Relaxed point defects in Zn2SnSiP4 (I-4)

Each is one defect in a periodic cell, named by the atoms that it adds and removes. Nearby atoms may have rearranged, and its site needn't be the most stable one. Unless it was free, the lattice is the bulk crystal's, which may come from another functional.

One interstitial Zn atom (P24Si6Sn6Zn13, charge +2), relaxed in r2SCAN:
49
Lattice="2.756 -8.2679 -5.4499 2.756 8.2679 -5.4499 8.2679 -2.756 5.4499" pbc="T T T"
Zn 5.582 -2.715 -8.167
Si 8.261 -0.001 -8.16
P 6.985 -4.14 -6.892
P 9.522 -1.41 -6.909
P 4.039 -1.253 -6.855
P 7.018 1.416 -6.919
P 4.024 4.148 -6.916
Sn 5.5 -5.549 -5.458
Zn 8.203 -2.739 -5.481
Zn 2.84 2.746 -5.484
Zn 2.772 -2.771 -5.397
Zn 13.772 -2.751 -5.438
Sn 10.915 -0.025 -5.379
Sn 5.611 0.067 -5.375
P 6.888 -7.046 -4.017
P 4.163 -4.025 -4.009
P 9.709 -3.999 -4.003
P 6.927 -1.502 -3.968
P 12.435 -1.441 -4.012
P 4.113 1.491 -3.983
P 9.605 1.537 -3.982
P 6.874 4.023 -4.012
P 4.132 7.027 -4.012
Zn 8.246 5.493 -2.751
Zn 8.193 -5.563 -2.729
Zn 2.765 -5.47 -2.732
Zn 11.034 -5.512 -2.715
Si 5.523 -2.761 -2.72
Si 11.052 -2.621 -2.709
Zn 2.771 -0.05 -2.745
Zn 8.258 0.027 -2.72
Si 5.489 2.781 -2.743
P 6.786 -4.149 -1.464
P 4.271 -1.375 -1.465
P 1.283 1.304 -1.466
P 6.708 1.358 -1.49
P 9.799 4.182 -1.495
P 9.749 -7.012 -1.422
P 9.742 -1.311 -1.438
Sn 8.27 2.756 -0.19
Zn 5.509 -5.48 -0.007
Sn 8.277 -2.766 -0.022
Sn 2.758 -2.737 -0.016
Zn 5.51 -0.018 0
P 9.654 -4.26 1.425
P 6.858 -1.312 1.417
P 9.591 1.238 1.444
Si 8.282 -5.501 2.711
Si 8.245 -0.139 2.723

One interstitial Zn atom (P24Si6Sn6Zn13), loosely relaxed in r2SCAN:
49
Lattice="2.756 -8.2679 -5.4499 2.756 8.2679 -5.4499 8.2679 -2.756 5.4499" pbc="T T T"
P 6.711 -1.209 -9.363
Zn 5.467 -2.763 -8.108
Si 8.148 0.042 -8.146
Zn 5.491 2.813 -8.134
P 7.027 -4.14 -6.907
P 3.982 -1.377 -6.867
P 9.483 -1.349 -6.885
P 6.957 1.441 -6.864
P 4.094 4.212 -6.831
Sn 5.495 -5.496 -5.478
Zn 2.8 2.807 -5.454
Zn 2.736 -8.184 -5.403
Zn 8.276 -2.778 -5.448
Sn 5.492 0.007 -5.431
Sn 11.008 0.026 -5.431
P 6.87 -7.006 -4.016
P 4.119 -4.019 -4.016
P 9.648 -4.009 -3.99
P 6.93 -1.487 -4.036
P 12.398 -1.449 -3.974
P 4.105 1.499 -3.994
P 9.658 1.536 -3.987
P 6.857 3.93 -3.988
Si 5.515 -2.729 -2.792
Zn 2.732 0.006 -2.792
Zn 8.317 -0.009 -2.772
Zn 8.261 -5.517 -2.727
Si 11.032 -2.739 -2.712
Si 5.504 2.717 -2.72
Si 11.066 2.746 -2.681
Zn 8.303 5.212 -2.606
P 4.285 -1.331 -1.601
P 9.756 -6.885 -1.461
P 6.742 -4.145 -1.491
P 9.79 -1.34 -1.451
P 1.259 1.35 -1.456
P 6.874 1.411 -1.496
P 9.851 4.098 -1.348
Zn 5.602 0.068 -0.202
Sn 8.282 -2.793 -0.064
Zn 5.516 -5.506 0.009
Zn 11.003 -5.515 0.012
Sn 2.831 -2.573 0.14
Sn 8.295 2.747 0.061
P 9.631 -4.258 1.441
P 6.948 -1.306 1.451
P 9.667 1.239 1.488
Zn 4.541 -1.235 1.573
Si 8.277 -0.005 2.751

One interstitial Zn atom (P64Si16Sn16Zn33, charge +1, atomic moments summing to 0.5 μB), relaxed in r2SCAN:
129
Lattice="0 -11.0239 -10.8998 -11.0239 0 -10.8998 11.0239 0 -10.8998" pbc="T T T"
Zn -0.031 -8.282 -29.95
P 1.488 -9.662 -28.713
Zn 2.735 -8.308 -27.257
Sn -0.021 -5.517 -27.225
P -1.388 -9.525 -25.799
P 4.125 -9.522 -25.799
P 1.399 -7.013 -25.808
Zn -8.256 -11.01 -24.504
Zn 2.751 -11.02 -24.526
Si 0.012 -8.275 -24.538
Zn -2.724 -5.53 -24.54
Zn 2.757 -5.513 -24.519
P -4.268 -9.664 -23.269
P 1.265 -9.649 -23.254
P 6.775 -9.646 -23.253
P -1.243 -6.894 -23.255
P 4.256 -6.882 -23.256
P 1.265 -4.138 -23.251
Zn -11.009 -11.011 -21.794
Zn 5.516 -11.018 -21.807
Sn -2.728 -8.321 -21.84
Sn 2.764 -8.268 -21.799
Sn 8.268 -8.264 -21.792
Zn 0.012 -5.516 -21.802
Sn 2.759 -2.761 -21.787
Sn -2.713 -2.718 -21.774
P 4.151 -9.767 -20.351
P -4.063 -6.783 -20.367
P -6.905 -9.816 -20.346
P -1.351 -9.774 -20.344
P 9.653 -9.769 -20.346
P 1.376 -6.772 -20.349
P 6.879 -6.768 -20.344
P -1.35 -4.256 -20.344
P 4.154 -4.256 -20.344
P 1.354 -1.276 -20.342
Zn -6.475 -6.728 -20.235
Zn 0.017 -8.268 -19.071
Zn 5.515 -8.269 -19.067
Si -2.724 -5.496 -19.056
Si 2.763 -5.513 -19.078
Zn 0.001 -2.761 -19.056
Zn 5.515 -2.76 -19.066
Zn -5.5 -2.745 -19.06
Si 2.743 -0.043 -19.066
Zn -5.419 -8.526 -18.978
P 1.505 -9.648 -17.806
P 7.009 -9.644 -17.802
P -7.043 -6.86 -17.792
P -1.478 -6.896 -17.801
P 4.02 -6.894 -17.803
P 9.518 -6.89 -17.795
P -4.016 -4.133 -17.806
P 1.503 -4.135 -17.8
P 7.012 -4.128 -17.802
P -1.501 -1.385 -17.803
P 4.018 -1.399 -17.791
P -3.922 -9.713 -17.714
Zn 2.761 -8.268 -16.359
Zn 8.268 -8.273 -16.355
Zn -2.754 -2.756 -16.354
Sn 0.013 -11.019 -16.337
Zn -2.713 -8.242 -16.317
Sn -5.506 -5.502 -16.33
Sn 0.008 -5.509 -16.338
Sn 5.516 -5.512 -16.348
Zn 2.754 -2.765 -16.346
Zn -8.259 -2.729 -16.328
Sn -5.509 -0.003 -16.348
Sn -0.007 -0.007 -16.343
Sn 5.5 -0.023 -16.321
P -1.369 -9.524 -14.881
P 4.124 -9.528 -14.905
P -4.12 -7.01 -14.892
P 1.4 -7.011 -14.9
P 6.911 -7.009 -14.903
P -6.903 -4.008 -14.89
P -1.392 -4.015 -14.899
P 4.133 -4.011 -14.896
P 9.637 -4.002 -14.889
P -4.119 -1.5 -14.902
P 1.392 -1.499 -14.9
P 6.922 -1.492 -14.897
Si 5.517 -8.267 -13.654
Si 5.513 -2.731 -13.651
Zn -2.745 -11.015 -13.609
Si -5.511 -8.267 -13.624
Si 0.014 -8.26 -13.619
Zn -2.755 -5.507 -13.616
Zn 2.749 -5.497 -13.639
Si -11.013 -2.75 -13.621
Si -5.507 -2.752 -13.628
Si -0.007 -2.751 -13.638
Zn -2.752 -0.006 -13.63
P -1.264 -6.887 -12.357
P 4.258 -6.876 -12.392
P -4.255 -4.138 -12.353
P 1.247 -4.141 -12.366
P 6.862 -4.059 -12.415
P -6.771 -1.38 -12.351
P -1.259 -1.373 -12.355
P 4.26 -1.365 -12.363
P 9.79 -1.355 -12.351
P 1.27 -9.639 -12.343
Zn 5.625 -5.417 -11.088
Sn 2.743 -8.229 -10.862
Zn -5.509 -5.513 -10.902
Zn -0.031 -5.496 -10.915
Sn -2.761 -2.75 -10.902
Sn 2.74 -2.743 -10.934
Zn -5.511 -0.016 -10.91
Zn 0.01 -0.007 -10.912
P 1.292 -6.747 -9.421
P -1.375 -4.243 -9.449
P 4.108 -4.232 -9.43
P -4.145 -1.257 -9.445
P 1.372 -1.265 -9.45
P 6.875 -1.254 -9.446
Si -2.758 -5.509 -8.178
Zn -0.017 -2.743 -8.18
Si -2.726 -0.032 -8.187
Si 2.764 -0.001 -8.185
Si 8.267 0 -8.175
Si 2.639 -5.45 -8.129
P -1.48 -1.387 -6.891
P 4.017 -1.384 -6.905
P 1.441 -4.07 -6.845
Zn -2.751 -2.761 -5.456
P 1.4 -1.481 -3.978
